Relaxed structures: P-3m1 Ta2C(0001) on P63/mmc Mg(0001)

7 cells of Ta2C(0001) on 7 of Mg(0001), with [4-510] along [5-4-10]; the film is strained by +1.3% and +1.3% in the plane and −0.7% along its normal. The learned potential PET-MAD placed the film on the substrate, for up to three pairs of terminations. DFT then relaxed up to 6 Å on each side of the interface, with the rest of the substrate held and the rest of the film rigid, and the same atoms of each slab alone.

The interface (21 C, 35 Mg and 42 Ta atoms), relaxed in r2SCAN+rVV10:
98
Lattice="-1.5709 8.1625 0 -6.2835 -5.4417 0 0 0 38.4" pbc="T T F"
Mg -6.283 -1.814 6.65
Mg -3.142 -1.814 6.65
Mg -4.713 0.907 6.65
Mg -1.571 0.907 6.65
Mg -6.283 3.628 6.65
Mg -3.142 3.628 6.65
Mg -1.571 6.349 6.65
Mg -6.282 -3.629 9.266
Mg -4.711 -0.908 9.266
Mg -1.57 -0.908 9.266
Mg -6.282 1.813 9.266
Mg -3.14 1.813 9.266
Mg -4.711 4.534 9.266
Mg -1.57 4.534 9.266
Mg -6.284 -1.814 11.863
Mg -3.142 -1.814 11.863
Mg -4.713 0.907 11.863
Mg -1.571 0.907 11.863
Mg -6.284 3.628 11.863
Mg -3.142 3.628 11.863
Mg -1.571 6.349 11.863
Mg -1.648 -0.992 14.394
Mg -4.797 -0.788 14.4
Mg -3.038 1.841 14.378
Mg -6.317 1.871 14.45
Mg -6.254 -3.645 14.453
Mg -4.764 4.522 14.456
Mg -1.578 4.56 14.479
Mg -6.242 3.629 17.137
Mg -4.147 -1.462 17.196
Mg -1.255 -0.162 17.194
Mg -6.689 0.485 17.155
Mg -3.845 1.664 17.2
Mg -0.9 2.905 17.154
Mg -3.281 4.832 17.156
Ta -5.351 -2.842 19.586
Ta -2.413 -1.664 19.597
Ta -4.901 0.263 19.597
Ta -1.984 1.452 19.597
Ta -7.351 2.211 19.587
Ta -4.447 3.396 19.585
Ta -1.531 4.552 19.589
C -6.465 -4.256 20.81
C -6.016 -1.149 20.815
C -3.097 0.025 20.813
C -5.559 1.967 20.811
C -2.651 3.137 20.817
C -5.118 5.081 20.81
C -2.194 6.244 20.818
Ta -4.217 -1.4 22.047
Ta -1.299 -0.231 22.046
Ta -6.685 0.544 22.047
Ta -3.77 1.713 22.046
Ta -0.852 2.877 22.047
Ta -6.237 3.656 22.044
Ta -3.321 4.822 22.046
Ta -5.341 -2.823 24.488
Ta -2.424 -1.657 24.488
Ta -4.892 0.287 24.488
Ta -1.975 1.453 24.488
Ta -7.361 2.23 24.488
Ta -4.444 3.396 24.488
Ta -1.526 4.562 24.488
C -6.463 -4.247 25.725
C -6.014 -1.137 25.725
C -3.097 0.029 25.725
C -5.565 1.972 25.725
C -2.648 3.138 25.725
C -5.117 5.082 25.725
C -2.199 6.248 25.725
Ta -4.218 -1.396 26.961
Ta -1.3 -0.23 26.961
Ta -6.686 0.547 26.961
Ta -3.769 1.713 26.961
Ta -0.852 2.879 26.961
Ta -6.237 3.657 26.961
Ta -3.32 4.823 26.961
Ta -5.342 -2.817 29.375
Ta -2.424 -1.651 29.375
Ta -4.893 0.292 29.375
Ta -1.976 1.458 29.375
Ta -7.361 2.236 29.375
Ta -4.444 3.401 29.375
Ta -1.527 4.568 29.375
C -6.463 -4.242 30.593
C -6.014 -1.133 30.593
C -3.097 0.033 30.593
C -5.566 1.977 30.593
C -2.648 3.143 30.593
C -5.117 5.086 30.593
C -2.2 6.252 30.593
Ta -4.218 -1.395 31.833
Ta -1.301 -0.229 31.833
Ta -6.687 0.549 31.833
Ta -3.769 1.715 31.833
Ta -0.852 2.881 31.833
Ta -6.238 3.658 31.833
Ta -3.321 4.824 31.833

The strained slab of P-3m1 Ta2C(0001) alone (21 C and 42 Ta atoms), relaxed in r2SCAN+rVV10:
63
Lattice="-1.5709 8.1625 0 -6.2835 -5.4417 0 0 0 25.6" pbc="T T F"
Ta -5.333 -2.835 6.68
Ta -2.416 -1.669 6.68
Ta -4.884 0.274 6.68
Ta -1.967 1.44 6.68
Ta -7.353 2.218 6.68
Ta -4.436 3.384 6.68
Ta -1.518 4.55 6.68
C -6.448 -4.271 7.879
C -5.999 -1.161 7.879
C -3.082 0.005 7.879
C -5.55 1.948 7.879
C -2.633 3.114 7.879
C -5.102 5.058 7.879
C -2.184 6.224 7.879
Ta -4.202 -1.428 9.114
Ta -1.285 -0.262 9.114
Ta -6.671 0.515 9.114
Ta -3.754 1.681 9.114
Ta -0.836 2.847 9.114
Ta -6.222 3.625 9.114
Ta -3.305 4.791 9.114
Ta -5.327 -2.835 11.564
Ta -2.41 -1.669 11.564
Ta -4.878 0.275 11.564
Ta -1.961 1.441 11.564
Ta -7.347 2.218 11.564
Ta -4.43 3.385 11.564
Ta -1.512 4.551 11.564
C -6.449 -4.259 12.8
C -6 -1.149 12.8
C -3.083 0.017 12.8
C -5.551 1.96 12.8
C -2.634 3.126 12.8
C -5.103 5.07 12.8
C -2.185 6.236 12.8
Ta -4.204 -1.408 14.037
Ta -1.286 -0.242 14.037
Ta -6.672 0.535 14.037
Ta -3.755 1.701 14.037
Ta -0.838 2.867 14.037
Ta -6.224 3.645 14.037
Ta -3.306 4.811 14.037
Ta -5.328 -2.829 16.45
Ta -2.41 -1.663 16.45
Ta -4.879 0.28 16.45
Ta -1.962 1.446 16.45
Ta -7.348 2.224 16.45
Ta -4.43 3.39 16.45
Ta -1.513 4.556 16.45
C -6.449 -4.254 17.668
C -6.001 -1.145 17.668
C -3.083 0.021 17.668
C -5.552 1.965 17.668
C -2.634 3.131 17.668
C -5.103 5.074 17.668
C -2.186 6.24 17.668
Ta -4.205 -1.407 18.909
Ta -1.287 -0.241 18.909
Ta -6.673 0.537 18.909
Ta -3.756 1.703 18.909
Ta -0.838 2.869 18.909
Ta -6.224 3.646 18.909
Ta -3.307 4.812 18.909
